Relaxed structures from a DFT study of a vacancy of As next to a vacancy of Ga in InGaAs2 (P-4m2)

They can include metastable forms and reference structures, such as a clean host or a free molecule. Learned potentials proposed many of the starting structures, and made any amorphous part.

A periodic cell (As127Ga63In64), relaxed in HSE06:
254
Lattice="-16.6389 0 11.8529 16.6389 0 11.8529 0 16.6389 -11.8529" pbc="T T T"
As 0.025 14.568 -10.173
Ga 2.157 14.625 -8.742
As -2.045 16.613 -7.47
In 0.183 16.632 -5.963
In 0.003 8.324 -5.924
In 0.017 12.49 -5.918
In 4.16 12.487 -5.913
In -4.177 16.628 -5.895
As 4.154 14.592 -4.36
As 0.009 6.238 -4.322
As -4.158 10.399 -4.331
As 0 10.4 -4.329
As 4.16 10.398 -4.324
As -4.156 14.544 -4.321
As -8.32 14.555 -4.325
As 0.001 14.571 -4.335
As 8.315 14.566 -4.336
Ga -6.243 10.408 -2.967
Ga -2.076 10.405 -2.964
Ga 2.08 10.397 -2.956
Ga 6.238 10.397 -2.956
Ga -6.241 14.561 -2.957
Ga -2.064 14.564 -2.963
Ga 2.09 14.556 -2.978
Ga 6.221 14.566 -2.983
Ga 10.386 14.553 -2.968
Ga -10.393 14.562 -2.945
As -2.075 8.322 -1.587
As 2.086 8.315 -1.58
As -6.24 12.48 -1.591
As -2.079 12.481 -1.595
As 2.083 12.479 -1.596
As 6.234 12.486 -1.604
As -10.4 16.636 -1.583
In 0.051 4.576 -0.283
In -4.195 4.202 0.017
In -4.169 8.344 -0.011
In 0.005 8.316 0.02
In 4.169 8.299 0.023
In 8.319 8.309 0.008
In -12.47 12.5 0.023
In -8.319 12.49 0.008
In -4.158 12.486 0.001
In 0.004 12.476 -0.005
In 4.162 12.476 -0.001
In 8.308 12.474 -0.004
In 0.012 16.637 -0.013
In 8.297 16.634 -0.013
In 12.444 16.598 0.017
As -4.265 2.08 1.575
As -8.336 6.241 1.59
As 4.162 6.233 1.61
As 8.32 6.234 1.6
As -4.198 6.267 1.597
As -12.475 10.4 1.595
As -8.323 10.402 1.594
As -4.16 10.406 1.6
As 0.005 10.399 1.604
As 4.163 10.4 1.595
As 8.316 10.398 1.594
As 12.479 10.393 1.6
As 12.441 14.532 1.597
As -12.477 14.567 1.61
As -8.319 14.565 1.6
As -4.157 14.564 1.595
As 0.002 14.558 1.59
As 4.156 14.562 1.589
As 8.303 14.559 1.59
As 0.025 6.232 1.68
As 3.99 2.08 1.8
Ga -2.131 6.233 2.946
Ga 14.508 14.567 2.946
Ga -6.276 6.245 2.975
Ga 6.237 6.221 2.977
Ga -14.547 10.394 2.971
Ga -10.4 10.408 2.97
Ga -6.246 10.403 2.962
Ga -2.079 10.39 2.966
Ga 2.092 10.406 2.971
Ga 6.238 10.392 2.97
Ga 10.393 10.397 2.962
Ga 14.56 10.409 2.966
Ga -10.402 14.578 2.977
Ga -6.241 14.566 2.96
Ga -2.077 14.555 2.956
Ga 2.08 14.562 2.959
Ga 6.226 14.559 2.964
Ga 10.363 14.555 2.975
Ga 2.157 6.175 3.111
Ga -2.586 2.08 3.323
As 2.068 0.19 4.13
As 2.068 3.971 4.13
As 6.222 4.141 4.324
As -6.251 4.164 4.343
As -10.397 8.321 4.33
As -6.245 8.324 4.336
As -2.07 8.305 4.332
As 2.086 8.342 4.336
As 6.237 8.317 4.336
As 10.395 8.317 4.33
As -14.553 12.458 4.336
As -10.402 12.483 4.336
As -6.244 12.482 4.33
As -2.076 12.476 4.332
As 2.08 12.49 4.332
As 6.241 12.479 4.33
As 10.394 12.475 4.336
As 14.569 12.495 4.332
As 10.388 16.636 4.343
As -2.045 4.187 4.383
In 4.044 0.005 5.82
In 4.044 4.156 5.82
In -8.333 -0.001 5.942
In 8.289 0.003 5.908
In -12.482 4.157 5.93
In -8.333 4.162 5.942
In 0.183 4.168 5.89
In 8.289 4.158 5.908
In -12.476 8.33 5.923
In -8.325 8.322 5.933
In -4.156 8.322 5.921
In 0.017 8.31 5.935
In 4.16 8.313 5.94
In 8.314 8.317 5.927
In 12.477 8.328 5.917
In -8.325 12.482 5.927
In -4.162 12.472 5.917
In 0.003 12.476 5.929
In 4.163 12.47 5.923
In 8.314 12.477 5.933
In 12.483 12.478 5.921
In 0 16.625 5.913
In -4.177 4.172 5.958
As -12.471 2.08 7.531
As -8.32 2.08 7.529
As -4.154 2.08 7.53
As 0.016 2.081 7.49
As 4.15 2.08 7.461
As 8.315 2.08 7.512
As 12.476 2.08 7.518
As -12.461 6.245 7.513
As -8.32 6.244 7.528
As 0.001 6.229 7.518
As 4.154 6.208 7.493
As 8.315 6.234 7.517
As 12.468 6.241 7.511
As -4.156 6.256 7.532
As -8.322 10.402 7.524
As -4.158 10.4 7.522
As 0.001 10.399 7.524
As 4.16 10.402 7.529
As 8.317 10.398 7.524
As -4.171 14.559 7.511
As 0.009 14.562 7.531
As 4.178 14.555 7.513
Ga 6.208 2.08 8.848
Ga -10.389 2.08 8.918
Ga -6.238 2.08 8.897
Ga -2.045 2.08 8.87
Ga 2.096 2.08 8.855
Ga 10.386 2.08 8.879
Ga -10.394 6.237 8.908
Ga -6.241 6.239 8.896
Ga -2.064 6.235 8.889
Ga 2.09 6.244 8.875
Ga 6.222 6.234 8.87
Ga 10.386 6.247 8.885
Ga -14.527 6.255 8.881
Ga 14.545 6.27 8.864
Ga -6.243 10.392 8.886
Ga -2.076 10.394 8.888
Ga 2.08 10.402 8.896
Ga 6.238 10.403 8.897
Ga -2.094 14.53 8.864
Ga 2.112 14.545 8.881
As 2.083 0.002 10.242
As 6.229 0.007 10.238
As 14.514 4.15 10.244
As 2.083 4.159 10.242
As 6.229 4.154 10.238
As 6.234 8.313 10.249
As -6.232 -0.001 10.259
As -2.072 0.005 10.251
As 10.391 0.002 10.253
As -14.424 4.149 10.259
As -10.4 4.164 10.27
As -6.232 4.162 10.259
As -2.072 4.155 10.251
As 10.391 4.159 10.253
As -10.4 8.321 10.266
As -6.24 8.32 10.262
As -2.079 8.319 10.258
As 2.083 8.321 10.257
As 10.391 8.325 10.254
As -6.248 12.475 10.254
As -2.075 12.478 10.266
As 2.086 12.484 10.273
As 6.239 12.479 10.266
In 0.051 16.224 11.57
In -4.148 0.004 11.849
In 4.155 -0.001 11.84
In -4.148 4.157 11.849
In 0.012 4.163 11.84
In 4.155 4.162 11.84
In 8.297 4.166 11.84
In 0.004 8.324 11.847
In 8.308 8.326 11.849
In -4.169 12.455 11.842
In -8.311 0.01 11.856
In -8.311 4.151 11.856
In -4.158 8.314 11.854
In 4.162 8.324 11.852
In 0.005 12.484 11.873
In -12.381 0.118 11.999
In -12.381 4.043 11.999
As -4.149 2.08 13.448
As 0.003 2.08 13.438
As 4.147 2.08 13.439
As 8.272 2.08 13.434
As -4.157 6.236 13.447
As 0.002 6.242 13.443
As 4.156 6.238 13.442
As -8.304 2.08 13.453
As 0.005 10.401 13.457
Ga -10.453 2.08 14.732
Ga -6.234 2.08 14.808
Ga -2.071 2.08 14.807
Ga 2.074 2.08 14.81
Ga 6.208 2.08 14.82
Ga 10.3 2.08 14.842
Ga -6.241 6.234 14.813
Ga -2.077 6.245 14.809
Ga 2.08 6.238 14.812
Ga 6.226 6.241 14.817
As -10.417 0.019 16.177
As -6.247 0.003 16.185
As -2.08 -0.001 16.179
As 2.083 0.003 16.182
As 6.235 0.001 16.187
As -6.247 4.157 16.185
As -2.08 4.162 16.179
As 2.083 4.158 16.182
As 6.235 4.16 16.187
As -2.076 8.324 16.185
As 2.08 8.31 16.185
In -4.165 0 17.766
In 4.157 0.004 17.783
In -4.165 4.161 17.766
In 0 4.175 17.766
As 0.007 2.08 19.353
Ga -2.065 2.08 20.696
Ga 2.071 2.08 20.724
As -2.125 0.011 22.097
As 2.215 0.012 22.112

A periodic cell (As127Ga63In64, charge -2), relaxed in HSE06:
254
Lattice="-16.6389 0 11.8529 16.6389 0 11.8529 0 16.6389 -11.8529" pbc="T T T"
As 0 14.554 -10.252
Ga -2.083 14.554 -8.883
Ga 2.081 14.56 -8.878
In -4.163 12.456 -5.909
In 0.008 12.469 -5.93
In 4.155 12.485 -5.912
As -0.007 6.242 -4.329
As -4.205 10.375 -4.31
As -0.017 10.389 -4.328
As 4.154 10.391 -4.328
As -8.318 14.56 -4.338
As -4.16 14.554 -4.332
As 0.003 14.555 -4.335
As 4.159 14.566 -4.327
As 8.319 14.566 -4.327
Ga 2.073 6.241 -2.965
Ga -2.112 10.381 -2.961
Ga 2.068 10.392 -2.961
Ga -10.4 14.627 -2.975
Ga -6.24 14.561 -2.959
Ga -2.078 14.557 -2.963
Ga 2.082 14.568 -2.956
Ga 6.239 14.556 -2.952
Ga 10.395 14.568 -2.956
As -2.188 8.314 -1.577
As 2.043 8.315 -1.585
As -6.248 12.482 -1.592
As -2.088 12.473 -1.599
As 2.076 12.477 -1.596
As 6.239 12.467 -1.594
As 6.239 16.625 -1.596
In -0.008 0 0.007
In -0.016 4.158 -0.003
In 4.153 4.158 0.008
In -4.36 8.311 -0.036
In -0.071 8.314 -0.009
In 4.141 8.306 0.003
In -12.506 12.451 0.039
In -8.295 12.451 0.039
In -4.166 12.473 0.004
In -0.006 12.475 -0.003
In 4.157 12.471 0.001
In 8.321 12.471 0.001
As -8.368 6.234 1.521
As -4.165 2.089 1.59
As 0.001 2.082 1.601
As 4.163 2.082 1.609
As -4.193 6.242 1.574
As -0.016 6.238 1.592
As 4.154 6.234 1.603
As 8.323 6.234 1.603
As -12.441 10.33 1.558
As -8.359 10.33 1.558
As -4.188 10.383 1.581
As -0.015 10.394 1.591
As 4.157 10.39 1.595
As 8.32 10.39 1.595
As 12.492 10.394 1.591
As -12.475 14.556 1.604
As -8.325 14.556 1.604
As -4.161 14.555 1.601
As -0.003 14.558 1.592
As 4.156 14.555 1.592
As 8.322 14.555 1.592
As 12.481 14.558 1.592
Ga -2.107 6.244 2.946
Ga -6.297 6.251 2.904
Ga -6.277 10.38 2.934
Ga -2.088 2.087 2.961
Ga 2.082 2.094 2.981
Ga 6.239 2.109 3
Ga 2.067 6.233 2.972
Ga 6.239 6.223 2.988
Ga -10.4 10.431 2.964
Ga -2.101 10.387 2.953
Ga 2.074 10.378 2.96
Ga 6.239 10.362 2.973
Ga 10.403 10.378 2.96
Ga -10.4 14.569 2.987
Ga -6.243 14.56 2.975
Ga -2.078 14.554 2.97
Ga 2.079 14.558 2.961
Ga 6.239 14.553 2.956
Ga 10.399 14.558 2.961
As -2.078 0.001 4.331
As 2.085 0.001 4.338
As -6.254 4.176 4.31
As -2.082 4.168 4.33
As -10.4 8.312 4.307
As -6.256 8.311 4.317
As -2.085 8.317 4.33
As 2.09 8.317 4.337
As 6.239 8.302 4.348
As 10.388 8.317 4.337
As -14.547 12.463 4.322
As -6.253 12.463 4.322
As -2.081 12.466 4.335
As 2.065 12.47 4.323
As 6.239 12.468 4.316
As 10.413 12.47 4.324
As 14.558 12.466 4.335
As 6.239 16.63 4.33
As 2.106 4.165 4.354
As 6.239 4.167 4.379
As -10.4 12.49 4.354
In -4.159 -0.001 5.926
In 0.003 0.009 5.931
In 4.161 0.033 5.95
In 8.317 0.033 5.95
In -8.32 4.16 5.922
In -4.172 4.17 5.911
In 0.011 4.178 5.927
In 12.466 4.178 5.927
In -12.464 8.318 5.913
In -8.336 8.318 5.913
In -4.174 8.314 5.914
In 0.006 8.301 5.925
In 12.471 8.301 5.925
In -8.316 12.485 5.941
In -4.169 12.469 5.923
In 0.001 12.456 5.944
In 4.154 12.484 5.902
In 8.324 12.484 5.902
In 4.162 4.274 6.023
In 8.315 4.274 6.024
In 4.16 8.14 5.966
In 8.317 8.14 5.966
As -12.483 2.08 7.522
As -8.317 2.081 7.522
As -4.162 2.086 7.514
As 0.007 2.088 7.521
As 4.18 2.101 7.532
As 8.298 2.101 7.532
As 12.471 2.088 7.521
As -12.481 6.242 7.522
As -8.318 6.242 7.522
As -4.154 6.242 7.524
As 0.02 6.246 7.541
As 12.457 6.246 7.542
As -8.315 10.391 7.525
As -4.144 10.389 7.524
As 0.044 10.375 7.543
As 4.146 10.36 7.471
As 8.331 10.36 7.471
As -4.164 14.555 7.518
As -0.001 14.554 7.521
As 4.157 14.56 7.515
As 4.378 6.242 7.705
As 8.099 6.243 7.705
Ga 6.239 10.84 8.599
Ga 2.199 6.246 8.794
Ga 10.278 6.246 8.794
Ga -14.564 2.081 8.89
Ga -10.4 2.1 8.888
Ga -6.236 2.082 8.89
Ga -2.073 2.088 8.881
Ga 2.105 2.11 8.889
Ga 10.373 2.11 8.889
Ga 14.551 2.088 8.881
Ga -10.4 6.241 8.89
Ga -6.235 6.241 8.888
Ga -2.059 6.244 8.885
Ga 14.536 6.244 8.885
Ga -10.4 10.389 8.893
Ga -6.229 10.391 8.892
Ga -2.05 10.381 8.892
Ga 2.128 10.368 8.945
Ga 10.35 10.368 8.945
Ga -2.084 14.557 8.89
Ga 2.079 14.561 8.893
Ga 6.239 2.145 8.988
As 6.239 4.321 10.081
As 2.119 4.183 10.248
As 10.359 4.183 10.248
As -10.4 0.033 10.272
As -6.238 0.001 10.263
As -2.079 0.003 10.255
As 2.083 0.011 10.256
As 10.395 0.01 10.256
As -14.565 4.159 10.26
As -10.4 4.167 10.266
As -6.235 4.159 10.261
As -2.066 4.161 10.258
As 14.544 4.161 10.258
As -10.4 8.313 10.268
As -6.204 8.315 10.268
As -1.974 8.314 10.277
As 2.368 8.293 10.289
As 10.11 8.293 10.289
As -6.237 12.476 10.257
As -2.073 12.473 10.254
As 2.087 12.482 10.261
As 6.239 12.572 10.3
In 4.718 8.287 11.73
In 7.759 8.288 11.73
In 4.287 4.125 11.768
In 8.19 4.125 11.768
In 0.047 4.162 11.825
In 12.431 4.162 11.825
In -4.091 8.314 11.845
In 0.199 8.311 11.817
In -12.486 0.003 11.868
In -8.314 0.003 11.868
In -4.153 0 11.86
In 0.008 0.007 11.85
In 4.167 0.007 11.855
In 8.311 0.006 11.855
In 12.47 0.007 11.85
In -8.314 4.158 11.861
In -4.145 4.158 11.851
In -8.302 8.306 11.856
In -4.155 12.474 11.85
In 0.004 12.473 11.857
As 0.004 2.089 13.443
As 4.159 2.089 13.443
As 8.318 2.088 13.443
As -4.145 6.238 13.446
As 0.032 6.242 13.428
As 4.206 6.233 13.374
As 0.027 10.383 13.435
As -8.324 2.082 13.462
As -4.162 2.082 13.454
Ga -6.243 2.094 14.834
Ga -2.073 2.087 14.814
Ga 2.091 2.085 14.806
Ga 6.239 2.07 14.805
Ga 10.387 2.085 14.806
Ga -6.228 6.233 14.826
Ga -2.054 6.244 14.799
Ga 6.239 6.204 14.785
Ga 2.135 6.251 14.757
Ga -2.06 10.387 14.806
Ga 2.116 10.38 14.787
As -10.4 0.01 16.197
As -6.246 0.001 16.191
As -2.083 0.001 16.184
As 2.075 0.001 16.181
As 10.403 0 16.181
As 6.239 4.144 16.19
As -6.268 4.165 16.207
As -2.08 4.168 16.183
As 2.093 4.176 16.163
As -2.077 8.317 16.184
As 2.095 8.311 16.17
In -4.164 0.009 17.784
In -0.002 -0.001 17.779
In 4.157 0.004 17.771
In 8.321 0.004 17.771
In 0.011 4.17 17.764
In 4.159 4.16 17.775
In 0.013 8.314 17.767
As 0.001 2.086 19.367
As -2.082 0.002 22.108
As 2.077 0.001 22.116

A periodic cell (As127Ga63In64), relaxed in DD-r2SCAN (8% exact exchange):
254
Lattice="-16.578 0 11.8196 16.578 0 11.8196 0 16.578 -11.8196" pbc="T T T"
As 0.024 14.518 -10.14
Ga 2.147 14.567 -8.719
As -2.036 16.555 -7.455
In 0.004 8.292 -5.906
In 0.018 12.444 -5.9
In 4.146 12.441 -5.895
In -8.301 16.576 -5.893
In -4.16 16.567 -5.879
In 0.18 16.569 -5.944
As 0.01 6.214 -4.305
As -4.142 10.36 -4.314
As 0.001 10.361 -4.312
As 4.145 10.36 -4.307
As -8.287 14.501 -4.309
As -4.139 14.49 -4.305
As 0.001 14.516 -4.317
As 4.14 14.54 -4.344
As 8.286 14.513 -4.32
Ga -6.219 10.369 -2.957
Ga -2.068 10.366 -2.955
Ga -2.056 14.51 -2.953
Ga 2.084 14.503 -2.969
Ga 6.2 14.512 -2.974
Ga 10.35 14.499 -2.959
Ga 2.074 10.359 -2.947
Ga 6.216 10.359 -2.947
Ga -10.353 14.507 -2.937
Ga -6.216 14.507 -2.949
As -2.067 8.291 -1.584
As 2.08 8.284 -1.578
As -6.216 12.434 -1.59
As -2.071 12.434 -1.592
As 2.077 12.433 -1.595
As 6.212 12.441 -1.602
As -10.358 16.573 -1.584
In 0.053 4.539 -0.268
In -4.179 4.185 0.017
In -4.154 8.313 -0.009
In 0.006 8.281 0.02
In 4.155 8.268 0.024
In 8.29 8.278 0.008
In -8.288 12.444 0.008
In -4.142 12.44 0.002
In 0.005 12.428 -0.004
In 4.148 12.43 0
In 8.278 12.427 -0.003
In -12.423 12.454 0.024
In 12.399 16.537 0.017
In 0.013 16.575 -0.012
In 8.268 16.573 -0.012
As -4.246 2.072 1.575
As -8.304 6.217 1.59
As -4.181 6.243 1.597
As 4.147 6.21 1.61
As 8.291 6.211 1.6
As -12.429 10.36 1.595
As -8.291 10.363 1.595
As -4.144 10.368 1.601
As 0.006 10.358 1.604
As 4.149 10.362 1.595
As 8.287 10.359 1.595
As 12.434 10.355 1.601
As -12.431 14.513 1.61
As -8.287 14.511 1.6
As -4.141 14.51 1.595
As 0.003 14.503 1.59
As 4.142 14.508 1.589
As 8.273 14.505 1.59
As 12.397 14.479 1.597
As 0.024 6.204 1.68
As 3.987 2.072 1.789
Ga -2.123 6.21 2.94
Ga -2.068 14.501 2.949
Ga 14.455 14.513 2.94
Ga -6.252 6.222 2.967
Ga 6.214 6.198 2.969
Ga -14.493 10.354 2.964
Ga -10.362 10.369 2.963
Ga -6.222 10.365 2.955
Ga -2.07 10.352 2.959
Ga 2.085 10.369 2.964
Ga 6.216 10.353 2.963
Ga 10.356 10.358 2.955
Ga 14.508 10.371 2.959
Ga -10.364 14.524 2.969
Ga -6.217 14.512 2.953
Ga 2.074 14.509 2.952
Ga 6.205 14.505 2.957
Ga 10.326 14.5 2.967
Ga 2.147 6.155 3.101
Ga -2.567 2.072 3.306
As 2.056 0.181 4.117
As 2.056 3.964 4.117
As -6.227 4.148 4.328
As 6.2 4.126 4.308
As -10.359 8.289 4.315
As -6.221 8.294 4.321
As -2.061 8.274 4.317
As 2.079 8.313 4.321
As 6.215 8.286 4.321
As 10.359 8.286 4.315
As -14.498 12.41 4.321
As -10.363 12.436 4.321
As -6.219 12.437 4.315
As -2.067 12.43 4.317
As 2.074 12.445 4.317
As 6.219 12.433 4.315
As 10.357 12.429 4.321
As 14.517 12.448 4.317
As -2.071 16.576 4.311
As 10.351 16.574 4.328
As -2.036 4.168 4.365
In 4.028 0.006 5.802
In 4.028 4.138 5.802
In 8.259 0.002 5.892
In -12.435 4.142 5.914
In -8.302 4.147 5.926
In 8.259 4.142 5.892
In -4.16 4.155 5.941
In 0.18 4.153 5.875
In -12.43 8.299 5.908
In -8.293 8.292 5.917
In -4.14 8.292 5.905
In 0.018 8.279 5.919
In 4.146 8.281 5.924
In 8.284 8.286 5.911
In 12.433 8.296 5.903
In -8.294 12.436 5.911
In -4.145 12.427 5.903
In 0.004 12.43 5.914
In 4.148 12.424 5.908
In 8.285 12.43 5.917
In 12.438 12.431 5.905
In 0.001 16.565 5.898
As 4.135 2.072 7.444
As -12.423 2.072 7.513
As -8.287 2.072 7.512
As -4.138 2.072 7.514
As 0.016 2.072 7.474
As 8.285 2.072 7.495
As 12.432 2.072 7.501
As -12.415 6.221 7.498
As -8.287 6.222 7.511
As -4.139 6.232 7.514
As 0.001 6.206 7.503
As 4.14 6.183 7.475
As 8.286 6.21 7.5
As 12.425 6.216 7.497
As -8.291 10.364 7.507
As -4.142 10.362 7.506
As 0.001 10.361 7.508
As 4.145 10.363 7.512
As 8.287 10.358 7.507
As -4.153 14.506 7.497
As 0.01 14.509 7.515
As 4.163 14.501 7.498
Ga -2.037 2.072 8.846
Ga 2.089 2.072 8.83
Ga 6.186 2.072 8.823
Ga 6.2 6.21 8.845
Ga 14.495 6.245 8.843
Ga -2.083 14.477 8.843
Ga -10.349 2.072 8.892
Ga -6.213 2.072 8.873
Ga 10.349 2.072 8.855
Ga -14.475 6.231 8.859
Ga -10.353 6.215 8.883
Ga -6.216 6.215 8.871
Ga -2.056 6.213 8.866
Ga 2.084 6.22 8.851
Ga 10.349 6.223 8.861
Ga -6.219 10.354 8.862
Ga -2.068 10.356 8.865
Ga 2.074 10.363 8.872
Ga 6.216 10.364 8.873
Ga 2.103 14.492 8.859
As -6.207 -0.001 10.227
As -2.063 0.005 10.22
As 2.077 0.002 10.21
As 6.207 0.007 10.206
As 10.353 0.001 10.221
As -14.371 4.131 10.229
As -10.358 4.15 10.236
As -6.207 4.146 10.227
As -2.063 4.14 10.22
As 2.077 4.143 10.21
As 6.207 4.138 10.206
As 10.353 4.143 10.221
As 14.465 4.131 10.216
As -10.36 8.29 10.234
As -6.216 8.288 10.23
As -2.071 8.289 10.228
As 2.077 8.29 10.225
As 6.212 8.282 10.217
As 10.354 8.294 10.222
As -6.224 12.429 10.222
As -2.067 12.432 10.235
As 2.08 12.438 10.241
As 6.218 12.432 10.234
In 0.053 16.183 11.552
In -8.279 0.009 11.824
In -4.132 0.004 11.817
In 4.141 -0.001 11.808
In -8.279 4.136 11.824
In -4.132 4.141 11.817
In 0.013 4.147 11.808
In 4.141 4.146 11.807
In 8.268 4.15 11.808
In -4.142 8.283 11.822
In 0.005 8.295 11.815
In 4.148 8.293 11.82
In 8.278 8.295 11.817
In -4.154 12.409 11.81
In 0.006 12.441 11.84
In -12.332 0.114 11.962
In -12.332 4.031 11.962
As -8.27 2.072 13.419
As -4.131 2.072 13.415
As 0.005 2.072 13.405
As 4.133 2.072 13.406
As 8.244 2.072 13.401
As -4.141 6.213 13.415
As 0.003 6.219 13.41
As 4.142 6.214 13.409
As 0.006 10.365 13.423
Ga -10.411 2.072 14.691
Ga -6.209 2.072 14.768
Ga -2.062 2.072 14.766
Ga 2.068 2.072 14.769
Ga 6.187 2.072 14.78
Ga 10.264 2.072 14.801
Ga -6.217 6.21 14.772
Ga -2.068 6.221 14.769
Ga 2.074 6.213 14.771
Ga 6.205 6.217 14.776
As -10.378 0.019 16.128
As -6.223 0.003 16.137
As 2.076 0.002 16.133
As 6.214 0 16.138
As -6.223 4.142 16.137
As -2.071 4.146 16.131
As 2.076 4.142 16.133
As 6.214 4.144 16.138
As -2.067 8.293 16.136
As 2.074 8.278 16.137
In -4.149 0 17.717
In 4.143 0.003 17.734
In -4.149 4.145 17.717
In 0.001 4.158 17.718
As 0.008 2.072 19.305
Ga -2.058 2.072 20.64
Ga 2.067 2.072 20.667
As -2.113 0.013 22.035
As 2.207 0.013 22.049
